Relaxed point defects in Ca7TiN6 (Ibam)

Each is one defect in a periodic cell, named by the atoms that it adds and removes. Nearby atoms may have rearranged, and its site needn't be the most stable one. Unless it was free, the lattice is the bulk crystal's, which may come from another functional.

Ti in place of one N atom (Ca42N35Ti7, charge -3, atomic moments summing to 1.7 μB), relaxed in r2SCAN:
84
Lattice="0 11.4442 0 0 0 -12.7224 -9.4393 5.7221 -6.3612" pbc="T T T"
Ca -8.295 8.459 -17.899
N -7.972 13.141 -16.356
Ti -6.129 5.704 -15.977
Ca -6.197 11.54 -15.976
Ti -9.303 9.717 -15.876
N -5 7.067 -15.179
N -7.465 4.927 -14.795
N -4.297 12.422 -14.726
Ca -5.444 14.531 -14.353
Ca -8.524 14.222 -14.271
Ca -7.103 8.074 -14.178
Ca -3.978 8.955 -14.23
N -0.583 1.717 -12.953
Ca -4.482 6.169 -12.889
Ca -1.679 5.286 -12.795
N -2.503 7.591 -12.755
Ca -1.43 10.99 -12.845
N -3.728 3.873 -12.726
Ca -7.715 10.963 -12.734
N -6.908 13.301 -12.668
N -5.657 9.594 -12.615
Ca -7.996 5.231 -12.519
N -8.864 7.398 -12.463
Ca -4.917 11.906 -12.531
Ca -2.264 2.459 -11.175
N -0.086 4.96 -11.153
Ca -0.889 8.558 -11.17
Ca -5.452 14.686 -11.158
Ca -8.633 13.923 -11.124
Ca -7.091 8.267 -11.036
Ca -3.972 8.764 -11.027
N -5.18 6.644 -10.72
N -1.975 10.621 -10.585
N -8.238 10.275 -10.484
N -7.534 15.794 -10.267
N -4.419 12.813 -10.23
Ti -0.04 6.329 -9.64
Ti -6.371 5.702 -9.544
Ca -3.274 5.761 -9.459
Ti -3.318 11.42 -9.455
Ca -6.389 11.358 -9.418
Ca -0.121 0.16 -9.292
N -1.559 7.363 -9.142
N -7.523 7.072 -8.852
N -4.471 9.973 -8.941
N -8.323 12.508 -8.442
N -5.299 4.801 -8.26
Ca -8.626 8.977 -8.065
Ca -4.077 2.698 -7.957
Ca -7.142 14.5 -8
Ca -5.498 8.155 -7.861
Ca -2.391 9.047 -7.851
N -2.547 12.14 -7.855
Ca -1.177 2.741 -7.47
Ca -7.987 5.994 -6.745
N -6.809 9.663 -6.606
Ca -4.789 11.089 -6.622
Ca -1.712 6.168 -6.488
N -8.85 15.288 -6.503
N -5.721 13.305 -6.376
N -3.685 7.578 -6.317
N -0.587 9.546 -6.249
Ca -7.776 11.824 -6.161
Ca -4.685 5.371 -6.077
N -2.599 3.975 -6.036
Ca -1.468 11.687 -5.906
N -6.731 6.419 -4.925
Ca -7.054 14.801 -4.876
Ca -3.945 2.441 -4.788
Ca -5.363 8.435 -4.727
Ca -2.31 8.815 -4.697
Ca -0.802 3.232 -4.59
N -4.115 10.554 -4.465
N -1.133 6.861 -4.199
N -1.907 1.338 -3.819
N -4.983 4.242 -3.731
Ca -3.061 5.637 -3.336
Ti -0.006 5.717 -3.18
Ca -0.009 0.023 -3.117
Ti -3.092 11.443 -3.135
N -1.946 10.103 -2.379
N -1.214 4.513 -2.296
Ca -2.348 2.543 -1.638
Ca -0.807 8.224 -1.609

Ti in place of one N atom (Ca42N35Ti7, charge +2, atomic moments summing to 0.4 μB), loosely relaxed in r2SCAN:
84
Lattice="0 11.4442 0 0 0 -12.7224 -9.4393 5.7221 -6.3612" pbc="T T T"
Ca -8.531 7.659 -17.443
Ti -8.419 10.38 -17.412
Ca -7.098 14.826 -17.447
N -8.346 12.237 -16.835
Ca -6.01 11.625 -16.153
Ti -6.161 5.652 -15.956
N -5.21 7.103 -15.067
N -7.458 15.922 -15.017
N -4.284 12.602 -14.912
Ca -3.938 8.972 -14.263
Ca -5.385 14.646 -14.32
Ca -7.065 8.32 -14.196
Ca -8.586 14.006 -14.167
N -0.62 1.618 -12.797
N -2.501 7.547 -12.782
Ca -7.972 5.221 -12.662
Ca -1.703 5.267 -12.653
Ca -4.535 6.277 -12.732
N -8.773 7.49 -12.685
N -5.65 9.689 -12.684
Ca -1.394 10.832 -12.658
Ca -4.86 11.975 -12.726
N -3.734 3.976 -12.635
Ca -7.7 11.065 -12.65
N -6.907 13.311 -12.615
Ca -2.29 2.508 -11.206
Ca -5.477 14.653 -11.157
Ca -0.899 8.228 -11.099
Ca -8.633 13.978 -11.05
Ca -7.142 8.3 -11.02
Ca -4.012 8.916 -11.042
N -5.107 6.878 -10.531
N -8.291 10.287 -10.542
N -4.277 12.757 -10.471
N -2.002 10.271 -10.388
N -7.502 15.936 -10.387
N -0.829 4.303 -10.276
Ca -6.32 11.479 -9.803
Ti -6.353 5.791 -9.562
Ti -9.409 11.463 -9.55
Ca -3.338 5.714 -9.455
Ti -3.273 11.451 -9.482
Ti -0.248 5.828 -9.192
N -1.467 7.125 -8.88
Ca -0.254 11.129 -8.932
N -7.536 7.093 -8.761
N -4.577 10.166 -8.755
N -8.134 12.717 -8.821
N -5.27 4.776 -8.35
N -2.261 12.415 -8.197
Ca -7.034 14.64 -8.122
Ca -5.483 8.143 -7.955
Ca -0.88 2.949 -7.923
Ca -2.472 8.986 -7.915
Ca -4 2.658 -7.821
Ca -8.671 8.954 -7.815
Ca -7.994 5.806 -6.827
Ca -7.774 12.433 -6.554
N -0.619 9.692 -6.463
Ca -4.974 11.046 -6.508
N -2.515 3.903 -6.396
N -8.747 14.998 -6.42
Ca -1.81 6.179 -6.31
N -3.791 7.636 -6.349
N -5.647 13.345 -6.205
Ca -4.685 5.37 -6.086
Ca -1.474 11.912 -6.093
N -7.19 9.762 -5.968
N -6.744 6.233 -4.975
Ca -0.766 3.267 -4.807
Ca -2.318 8.907 -4.803
Ca -3.854 2.574 -4.713
Ca -5.394 8.341 -4.696
N -4.14 10.471 -4.37
N -1.208 6.922 -4.096
N -1.863 1.37 -3.922
N -4.813 4.389 -3.682
Ca -0.005 0.097 -3.22
Ti -3.039 11.492 -3.161
Ca -3.057 5.795 -2.955
N -1.907 10.227 -2.261
N -1.095 4.612 -2.095
Ca -2.267 2.554 -1.675
Ca -0.816 8.243 -1.676

Ti in place of one N atom (Ca42N35Ti7, charge +4, atomic moments summing to 0.4 μB), relaxed in r2SCAN:
84
Lattice="0 11.4442 0 0 0 -12.7224 -9.4393 5.7221 -6.3612" pbc="T T T"
Ca -8.708 8.806 -17.628
Ca -7.077 14.52 -17.388
N -7.505 6.95 -16.824
N -7.778 12.538 -16.06
Ti -6.312 5.722 -15.891
N -4.6 12.691 -15.116
N -5.098 6.952 -14.987
N -7.481 4.629 -14.812
Ti -6.452 12.085 -14.655
Ca -7.209 8.142 -14.567
N -6.234 10.25 -14.402
Ca -5.42 3.385 -14.333
Ca -8.72 14.094 -14.26
Ca -4.097 8.957 -14.206
N -6.878 12.939 -12.96
N -8.742 7.738 -12.775
N -0.706 1.739 -12.737
Ca -4.57 6.195 -12.727
Ca -1.415 10.866 -12.711
N -3.795 3.877 -12.628
Ca -8.165 5.342 -12.642
Ca -1.761 5.255 -12.565
N -2.54 7.539 -12.649
Ca -7.861 10.614 -12.622
Ca -4.656 12.044 -12.581
Ca -2.349 2.509 -11.113
Ca -0.838 8.316 -11.118
Ca -8.628 13.924 -11.115
Ca -5.459 14.707 -11.014
Ca -7.238 8.037 -10.91
Ca -3.79 8.705 -10.855
N -5.165 6.832 -10.496
N -1.915 10.325 -10.491
N -7.53 15.952 -10.484
N -8.219 10.088 -10.352
N -4.355 12.726 -10.385
N -1.029 4.257 -10.078
Ca -6.316 11.397 -9.671
Ti -3.206 11.385 -9.551
Ca -3.2 5.639 -9.499
Ti -6.328 5.653 -9.502
Ti -0.073 5.835 -9.482
Ti -9.415 11.415 -9.547
Ca -0.077 11.445 -9.365
N -1.313 7.122 -8.937
N -4.425 10.034 -8.89
N -8.208 12.714 -8.802
N -5.134 4.449 -8.605
N -7.483 6.862 -8.513
N -2.209 12.342 -8.235
Ca -5.504 8.148 -7.96
Ca -8.625 8.884 -7.968
Ca -4.062 2.473 -7.914
Ca -1.045 2.99 -7.859
Ca -2.376 8.961 -7.89
Ca -7.132 14.604 -7.946
Ca -4.813 10.983 -6.825
Ca -7.869 11.987 -6.603
Ca -1.782 6.163 -6.446
N -3.857 7.454 -6.362
N -2.588 3.846 -6.294
Ca -4.603 5.147 -6.324
Ca -8.065 6.105 -6.284
N -0.653 9.571 -6.294
N -5.788 13.134 -6.275
N -8.792 15.22 -6.343
N -6.902 9.777 -6.214
Ca -1.656 11.765 -6.018
Ca -0.831 3.198 -4.76
Ca -5.449 8.206 -4.787
Ca -2.323 8.824 -4.751
N -3.74 10.74 -4.793
Ca -3.994 2.47 -4.733
Ca -6.036 11.239 -4.41
N -1.152 6.771 -4.245
N -5.151 4.465 -4.051
N -1.811 1.36 -3.722
Ca -3.126 5.734 -3.212
Ti -3.114 11.517 -3.185
Ca -0.018 11.375 -2.946
N -2.136 10.135 -2.258
N -1.111 4.674 -2.017
Ca -2.269 2.615 -1.595
Ca -0.922 8.171 -1.601

Ti in place of one N atom (Ca42N35Ti7, charge +6, atomic moments summing to 0.5 μB), loosely relaxed in r2SCAN:
84
Lattice="0 11.4442 0 0 0 -12.7224 -9.4393 5.7221 -6.3612" pbc="T T T"
Ca -8.709 8.905 -17.363
N -8.424 12.477 -17.417
N -7.566 6.966 -16.691
Ti -6.318 5.757 -15.881
Ca -6.295 11.496 -15.895
N -4.42 12.739 -15.073
N -8.258 10.357 -15.03
N -7.492 15.891 -15.036
N -5.052 6.952 -14.908
Ca -4.207 9.162 -14.447
Ca -7.123 8.271 -14.339
Ca -5.483 14.703 -14.307
Ca -8.654 14.045 -14.206
N -0.758 1.943 -12.734
N -3.812 3.917 -12.732
Ca -1.648 4.831 -12.725
Ca -7.863 5.218 -12.704
Ca -4.318 6.262 -12.734
N -1.676 7.279 -12.689
N -8.65 7.515 -12.728
N -5.603 9.804 -12.686
Ca -7.69 10.982 -12.74
Ca -1.463 11.136 -12.71
Ca -4.891 12.108 -12.733
N -6.972 13.309 -12.7
Ca -8.672 14.041 -11.21
Ca -2.412 2.522 -11.078
Ca -7.104 8.285 -11.126
Ca -5.476 14.711 -11.141
Ca -4.149 9.118 -11
N -5.067 6.928 -10.563
Ca -1.082 8.356 -10.636
N -2.016 10.395 -10.556
N -8.28 10.361 -10.435
N -4.389 12.752 -10.393
N -7.505 15.868 -10.362
N -1.307 4.425 -10.264
Ca -6.279 11.475 -9.688
Ti -0.072 5.706 -9.631
Ti -6.319 5.755 -9.56
Ti -3.204 11.527 -9.497
Ca -0.013 0.048 -9.377
Ca -3.193 5.745 -9.436
N -7.557 6.961 -8.734
N -1.128 7.037 -8.7
N -4.438 10.295 -8.619
N -5.161 4.614 -8.53
N -2.055 12.598 -8.42
Ca -8.717 8.894 -8.086
Ca -6.884 14.517 -8.108
Ca -0.804 3.235 -7.958
N -8.46 12.507 -8.038
Ca -3.841 2.7 -7.946
Ca -5.501 8.299 -7.944
Ca -2.402 8.934 -7.883
N -2.394 4.066 -6.356
Ca -4.516 5.321 -6.369
Ca -1.646 6.302 -6.362
Ca -7.919 6.732 -6.352
N -3.745 7.589 -6.371
N -7.102 9.112 -6.362
N -0.67 9.646 -6.359
Ca -4.16 11.249 -6.375
Ca -6.946 11.384 -6.422
Ti -9.25 12.946 -6.353
N -5.457 13.269 -6.356
Ca -1.176 11.985 -6.338
Ca -3.825 2.703 -4.779
Ca -0.787 3.241 -4.765
Ca -5.492 8.299 -4.786
Ca -2.408 8.927 -4.844
Ca -6.854 14.499 -4.661
N -5.17 4.615 -4.202
N -2.024 12.626 -4.238
N -4.415 10.299 -4.136
N -1.152 7.031 -4.024
Ca -0.016 0.039 -3.281
Ca -3.198 5.735 -3.311
Ti -3.204 11.527 -3.221
Ti -0.08 5.711 -3.098
N -1.311 4.435 -2.45
Ca -1.171 8.315 -2.059
N -2.052 10.386 -2.13
Ca -2.415 2.515 -1.668

Ti in place of one N atom (Ca42N35Ti7, charge -2, atomic moments summing to 1.3 μB), loosely relaxed in r2SCAN:
84
Lattice="0 11.4442 0 0 0 -12.7224 -9.4393 5.7221 -6.3612" pbc="T T T"
Ca -8.306 8.482 -17.891
N -7.965 13.079 -16.38
Ti -6.136 5.701 -15.971
Ca -6.161 11.527 -15.985
N -5.016 7.069 -15.164
N -7.484 4.889 -14.825
N -4.296 12.447 -14.76
Ca -5.444 14.545 -14.357
Ca -8.534 14.206 -14.285
Ca -7.086 8.107 -14.176
Ca -3.953 8.94 -14.232
N -0.59 1.718 -12.915
Ca -4.491 6.179 -12.863
Ca -1.699 5.28 -12.812
Ca -1.426 10.972 -12.812
N -3.743 3.879 -12.731
N -2.497 7.587 -12.739
N -5.667 9.609 -12.653
Ca -7.726 10.977 -12.698
N -6.919 13.29 -12.677
Ca -4.918 11.918 -12.564
Ca -7.997 5.241 -12.548
N -8.833 7.442 -12.533
Ca -2.314 2.477 -11.211
Ca -0.872 8.517 -11.155
Ca -5.467 14.682 -11.158
N -0.153 4.9 -11.135
Ca -8.637 13.942 -11.135
Ca -7.088 8.271 -11.039
Ca -3.977 8.796 -11.038
N -5.166 6.684 -10.69
N -8.226 10.277 -10.473
N -1.947 10.582 -10.542
N -4.401 12.806 -10.262
N -7.53 15.815 -10.294
Ti -0.006 6.265 -9.6
Ti -0.088 3.953 -9.505
Ti -6.369 5.712 -9.546
Ti -3.304 11.426 -9.455
Ca -3.267 5.784 -9.435
Ca -6.379 11.382 -9.419
Ca -0.093 0.16 -9.328
N -1.471 7.343 -9.094
N -4.47 9.991 -8.932
N -7.531 7.072 -8.844
N -8.323 12.511 -8.433
N -5.294 4.794 -8.272
Ca -8.62 8.982 -8.06
Ca -4.073 2.701 -7.957
Ca -7.137 14.505 -7.99
Ca -5.5 8.168 -7.872
Ca -2.381 9.052 -7.864
N -2.54 12.171 -7.865
Ca -1.184 2.758 -7.479
Ca -7.993 6.001 -6.731
N -6.812 9.669 -6.564
Ca -4.786 11.089 -6.61
Ca -1.714 6.173 -6.484
N -8.839 15.284 -6.486
N -5.72 13.3 -6.365
N -3.69 7.567 -6.336
N -0.589 9.56 -6.264
Ca -7.782 11.838 -6.16
Ca -4.688 5.358 -6.085
N -2.586 3.969 -6.042
Ca -1.448 11.706 -5.929
N -6.765 6.438 -4.894
Ca -7.051 14.79 -4.864
Ca -3.935 2.444 -4.787
Ca -5.346 8.414 -4.752
Ca -2.303 8.82 -4.71
Ca -0.795 3.233 -4.586
N -4.125 10.531 -4.442
N -1.128 6.863 -4.202
N -1.887 1.321 -3.833
N -4.984 4.252 -3.744
Ca -3.06 5.636 -3.332
Ti -0.001 5.72 -3.177
Ca -0.007 0.005 -3.1
Ti -3.08 11.439 -3.137
N -1.946 10.108 -2.357
N -1.21 4.507 -2.302
Ca -2.339 2.533 -1.646
Ca -0.801 8.226 -1.597

Ti in place of one Ca atom (Ca41N36Ti7, charge +2), relaxed in r2SCAN:
84
Lattice="0 11.4442 0 0 0 -12.7224 -9.4393 5.7221 -6.3612" pbc="T T T"
Ca -8.549 8.896 -17.489
Ca -7.106 14.691 -17.484
N -7.386 6.659 -17.355
N -8.272 12.71 -16.868
Ti -6.279 5.695 -16.001
Ti -9.413 11.434 -15.942
Ca -6.273 11.482 -15.941
N -5.175 6.989 -15.079
N -7.503 4.581 -15.018
N -8.198 10.219 -15.037
N -4.295 12.621 -14.909
Ca -3.993 8.934 -14.368
Ca -7.063 8.312 -14.258
Ca -8.667 14.016 -14.331
Ca -5.484 14.643 -14.342
N -0.463 1.53 -12.721
N -3.829 3.967 -12.726
Ca -8.058 5.229 -12.722
Ca -1.772 5.246 -12.721
Ca -4.591 6.288 -12.726
N -8.741 7.567 -12.723
N -2.494 7.565 -12.722
N -5.629 9.62 -12.724
Ca -1.557 10.802 -12.726
Ca -7.745 10.958 -12.725
Ca -4.972 11.961 -12.721
N -7.029 13.261 -12.727
Ca -7.06 8.313 -11.192
Ca -2.322 2.515 -11.101
Ca -3.989 8.932 -11.084
Ca -8.663 14.015 -11.117
Ca -5.48 14.646 -11.104
Ca -0.887 8.186 -11.035
N -1.123 4.49 -10.56
N -4.296 12.622 -10.536
N -7.503 4.583 -10.431
N -5.175 6.992 -10.366
N -8.196 10.217 -10.408
N -1.957 10.182 -10.445
Ca -0.011 11.407 -9.672
Ca -3.144 5.699 -9.561
Ti -9.413 11.433 -9.506
Ti -3.128 11.443 -9.543
Ca -6.272 11.479 -9.5
Ti -6.279 5.696 -9.446
N -1.897 1.234 -8.687
N -5.044 4.439 -8.724
N -1.192 6.892 -8.641
N -4.322 10.283 -8.561
N -8.273 12.71 -8.579
N -7.386 6.658 -8.092
Ca -3.917 2.543 -7.95
Ca -0.783 3.193 -7.966
Ca -8.552 8.893 -7.958
Ca -2.357 8.901 -7.95
Ca -7.111 14.694 -7.96
Ca -5.479 8.259 -7.911
N -2.474 3.902 -6.362
Ca -4.678 5.218 -6.365
Ti -8.248 6.187 -6.361
Ca -1.8 6.219 -6.36
N -3.832 7.496 -6.366
N -6.991 9.72 -6.366
N -0.695 9.655 -6.364
Ca -4.923 10.989 -6.359
Ca -7.711 11.979 -6.364
Ca -1.387 11.976 -6.367
N -5.646 13.344 -6.363
N -8.705 15.756 -6.354
Ca -3.914 2.545 -4.778
Ca -0.78 3.189 -4.762
Ca -5.476 8.255 -4.815
Ca -2.353 8.904 -4.776
N -4.324 10.28 -4.161
N -1.193 6.892 -4.083
N -1.899 1.233 -4.043
N -5.044 4.44 -4.003
Ca -3.143 5.694 -3.163
Ti -3.129 11.444 -3.183
Ca -0.012 11.411 -3.06
N -1.956 10.183 -2.283
N -1.122 4.491 -2.164
Ca -0.892 8.182 -1.694
Ca -2.329 2.52 -1.623
